Relaxed surfaces of Te2HgTi (P63/mmc)

Miller indices refer to the conventional cell with roughly a = 3.8 Å, c = 17.9 Å. A slab's termination, or an adsorbate's site, needn't be the most stable one. Unless it was free, the lattice is the bulk crystal's, which may come from another functional.

A (0001) slab (2 Hg, 4 Te and 2 Ti atoms), relaxed in r2SCAN with the first 6 atoms held:
8
Lattice="3.7749 0 0 -1.8874 3.2692 0 0 0 30.8499" pbc="T T F"
Te 1.887 1.09 6.097
Ti 0 0 7.815
Te 0 2.179 9.525
Hg 1.887 1.09 12.625
Te 0 2.179 15.725
Ti 0 0 17.437
Te 1.887 1.09 19.15
Hg 0 2.179 22.245

A (0001) slab with Cl added as an adsorbate (1 Cl, 6 Hg, 12 Te and 6 Ti atoms), relaxed in r2SCAN with the first 18 atoms held:
25
Lattice="0 6.5383 0 -5.6623 3.2692 0 0 0 30.8499" pbc="T T F"
Te -1.887 1.09 6.097
Te -3.775 4.359 6.097
Te 0 4.359 6.097
Ti 0 0 7.815
Ti -1.887 3.269 7.815
Ti -3.775 6.538 7.815
Te -3.775 2.179 9.525
Te 0 2.179 9.525
Te -1.887 5.449 9.525
Hg -1.887 1.09 12.625
Hg -3.775 4.359 12.625
Hg 0 4.359 12.625
Te -3.775 2.179 15.725
Te 0 2.179 15.725
Te -1.887 5.449 15.725
Ti 0 0 17.437
Ti -1.887 3.269 17.437
Ti -3.775 6.538 17.437
Te -1.888 1.09 19.142
Te -3.773 4.358 19.156
Te -5.661 7.627 19.156
Hg -2.867 1.655 22.199
Hg -1.455 4.11 22.362
Hg -4.287 5.743 22.362
Cl -0.083 0.048 22.655

A (0001) slab with Cl added as an adsorbate (1 Cl, 6 Hg, 12 Te and 6 Ti atoms), relaxed in r2SCAN with the first 18 atoms held:
25
Lattice="0 6.5383 0 -5.6623 3.2692 0 0 0 30.8499" pbc="T T F"
Te -1.887 1.09 6.097
Te -3.775 4.359 6.097
Te 0 4.359 6.097
Ti 0 0 7.815
Ti -1.887 3.269 7.815
Ti -3.775 6.538 7.815
Te -3.775 2.179 9.525
Te 0 2.179 9.525
Te -1.887 5.449 9.525
Hg -1.887 1.09 12.625
Hg -3.775 4.359 12.625
Hg 0 4.359 12.625
Te -3.775 2.179 15.725
Te 0 2.179 15.725
Te -1.887 5.449 15.725
Ti 0 0 17.437
Ti -1.887 3.269 17.437
Ti -3.775 6.538 17.437
Te -1.886 1.091 19.139
Te -3.776 4.359 19.152
Te -5.66 7.628 19.16
Hg -0.948 1.747 22.191
Hg -5.086 9.139 22.31
Hg -2.425 4.106 22.371
Cl -3.609 6.477 22.656

A (0001) slab (6 Hg, 12 Te and 6 Ti atoms), relaxed in r2SCAN with the first 18 atoms held:
24
Lattice="0 6.5383 0 -5.6623 3.2692 0 0 0 30.8499" pbc="T T F"
Te -1.887 1.09 6.097
Te -3.775 4.359 6.097
Te 0 4.359 6.097
Ti 0 0 7.815
Ti -1.887 3.269 7.815
Ti -3.775 6.538 7.815
Te -3.775 2.179 9.525
Te 0 2.179 9.525
Te -1.887 5.449 9.525
Hg -1.887 1.09 12.625
Hg -3.775 4.359 12.625
Hg 0 4.359 12.625
Te -3.775 2.179 15.725
Te 0 2.179 15.725
Te -1.887 5.449 15.725
Ti 0 0 17.437
Ti -1.887 3.269 17.437
Ti -3.775 6.538 17.437
Te -3.775 4.359 19.144
Te 0 4.359 19.144
Te -1.887 1.09 19.162
Hg -4.18 2.413 22.292
Hg -1.884 4.978 22.292
Hg -5.253 5.681 22.292
